Relaxed structures from a DFT study of the aqueous equilibrium [Al(H2O)6]³⁺ + C2H4NO2⁻ ⇌ [Al(C2H4NO2)(H2O)4]²⁺ + 2 H2O; ligand, in any protonation state: acetohydroxamate

They can include metastable forms and fragments. Learned potentials proposed many of the starting structures.

A dissolved species (1 Al, 2 C, 12 H, 1 N and 6 O atoms, charge +2, singlet), relaxed in B3LYP-D4 in a continuum of water:
22
pbc="F F F"
Al -0.515 -0.39 0.468
C 2.116 1.964 -1.618
C 1.241 0.915 -1.033
O 0.452 1.148 -0.046
N 1.235 -0.315 -1.502
O 0.404 -1.217 -0.909
H 2.715 1.572 -2.45
H 2.782 2.352 -0.831
H 1.488 2.796 -1.972
O -1.473 -1.974 0.958
O -2.01 0.07 -0.693
O -1.357 0.602 1.864
O 0.838 -0.893 1.772
H 1.806 -0.647 -2.279
H -2.161 -2.343 0.378
H -1.018 -2.718 1.388
H -2.904 0.207 -0.337
H -2.103 -0.403 -1.538
H -1.42 1.571 1.808
H -2.174 0.277 2.28
H 1.421 -1.644 1.569
H 0.638 -0.929 2.723

A dissolved species (1 Al, 2 C, 14 H, 1 N and 7 O atoms, charge +2, singlet), relaxed in B3LYP-D4 in a continuum of water:
25
pbc="F F F"
Al -0.295 0.175 -1.124
C 0.837 -0.719 3.567
C 0.058 -0.322 2.345
O -0.553 0.78 2.29
N 0.058 -1.187 1.333
O -0.691 -1.012 0.21
H 0.153 -0.731 4.43
H 1.609 0.042 3.758
H 1.311 -1.704 3.464
O 0.372 -1.238 -2.248
O 0.037 1.359 -2.62
O -0.919 1.618 -0.077
O -2.065 -0.057 -1.863
O 1.534 0.52 -0.599
H -0.705 1.796 -3.072
H -2.306 -0.899 -2.286
H 0.428 -1.152 -3.215
H 1.725 1.074 0.177
H -0.839 1.376 0.921
H 0.538 -2.083 1.403
H -2.826 0.221 -1.325
H 2.187 -0.199 -0.611
H -0.592 2.52 -0.22
H 0.165 -2.164 -2.038
H 0.78 1.985 -2.598

A dissolved species (1 Al, 2 C, 14 H, 1 N and 7 O atoms, charge +2, singlet), relaxed in B3LYP-D4 in a continuum of water:
25
pbc="F F F"
Al -0.367 -0.59 0.771
C 1.298 0.791 -2.847
C 0.652 1.026 -1.52
O 0.607 0.085 -0.67
N 0.143 2.224 -1.293
O -0.426 2.612 -0.114
H 0.76 -0.021 -3.36
H 2.332 0.455 -2.672
H 1.302 1.689 -3.478
O 1.092 -1.862 0.954
O -1.129 -1.509 2.315
O -1.22 -1.95 -0.326
O -1.723 0.567 0.535
O 0.536 0.559 2.079
H 0.2 2.963 -1.995
H -1.077 1.853 0.171
H 1.967 -1.652 0.587
H 1.227 -2.34 1.789
H -1.278 -1.005 3.134
H -1.904 -2.082 2.187
H -1.908 -1.663 -0.95
H -0.683 -2.624 -0.775
H -2.388 0.644 1.232
H 1.427 0.323 2.388
H 0.559 1.507 1.857

A dissolved species (1 Al, 2 C, 12 H, 1 N and 6 O atoms, charge +2, singlet), relaxed in B3LYP-D4 in a continuum of water:
22
pbc="F F F"
Al -0.483 0.065 0.634
C 2.335 -0.405 -2.309
C 1.18 -0.09 -1.43
O 1.116 -0.483 -0.208
N 0.156 0.611 -1.866
O -0.866 0.851 -0.998
H 2.443 -1.499 -2.377
H 2.205 0.017 -3.314
H 3.252 -0.002 -1.852
O -1.389 -1.589 0.148
O 0.332 1.694 1.312
O 0.087 -0.776 2.249
O -2.124 0.631 1.445
H 0.064 0.99 -2.809
H -1.771 -2.175 0.824
H -2.007 -1.573 -0.603
H 0.421 1.862 2.266
H 0.11 2.539 0.886
H -0.55 -0.987 2.954
H 0.738 -1.498 2.217
H -2.975 0.256 1.161
H -2.273 1.565 1.67

A dissolved species with 12 outer waters (1 Al, 2 C, 36 H, 1 N and 18 O atoms, charge +2, singlet), relaxed in B3LYP-D4 in a continuum of water:
58
pbc="F F F"
Al 0.263 -0.245 0.266
C 3.109 -0.111 -2.739
C 1.902 -0.076 -1.872
O 1.854 -0.679 -0.739
N 0.826 0.583 -2.238
O -0.236 0.575 -1.379
H 3.346 -1.159 -2.978
H 2.957 0.455 -3.667
H 3.961 0.309 -2.182
O -0.536 -1.924 -0.264
O 1.103 1.37 0.845
O 0.897 -1.119 1.792
O -1.365 0.332 1.025
H 0.725 1.204 -3.06
H -1.05 -2.403 0.448
H -1.169 -1.833 -1.023
H 1.888 1.36 1.469
H 0.608 2.221 0.969
H 0.915 -0.684 2.688
H 1.127 -2.089 1.85
H -2.241 -0.109 0.847
H -1.402 0.875 1.857
O -1.287 3.071 -1.375
H -2.253 3.03 -1.454
H -0.987 2.127 -1.322
O 3.144 1.195 2.505
H 3.558 0.415 2.064
H 2.595 0.833 3.229
O -0.349 3.618 1.129
H -0.769 3.566 0.233
H 0.132 4.46 1.158
O -2.322 -1.086 -2.096
H -2.475 -1.361 -3.032
H -1.704 -0.324 -2.111
O 4.115 -0.853 0.913
H 3.354 -0.865 0.292
H 4.115 -1.733 1.32
O 0.911 0.307 4.026
H 0.173 0.934 3.84
H 0.721 -0.089 4.889
O -1.16 1.932 3.139
H -1.921 2.195 3.678
H -0.931 2.708 2.577
O -2.736 -1.84 -4.702
H -2.323 -2.691 -4.919
H -3.673 -1.96 -4.926
O 0.048 2.731 -3.911
H -0.573 2.561 -4.636
H -0.513 3.025 -3.162
O -3.583 -0.964 0.316
H -4.456 -0.546 0.359
H -3.34 -1.02 -0.641
O 1.571 -3.671 1.859
H 1.244 -4.108 1.056
H 1.18 -4.176 2.59
O -2.175 -3.046 1.511
H -1.95 -2.834 2.43
H -2.862 -2.391 1.259
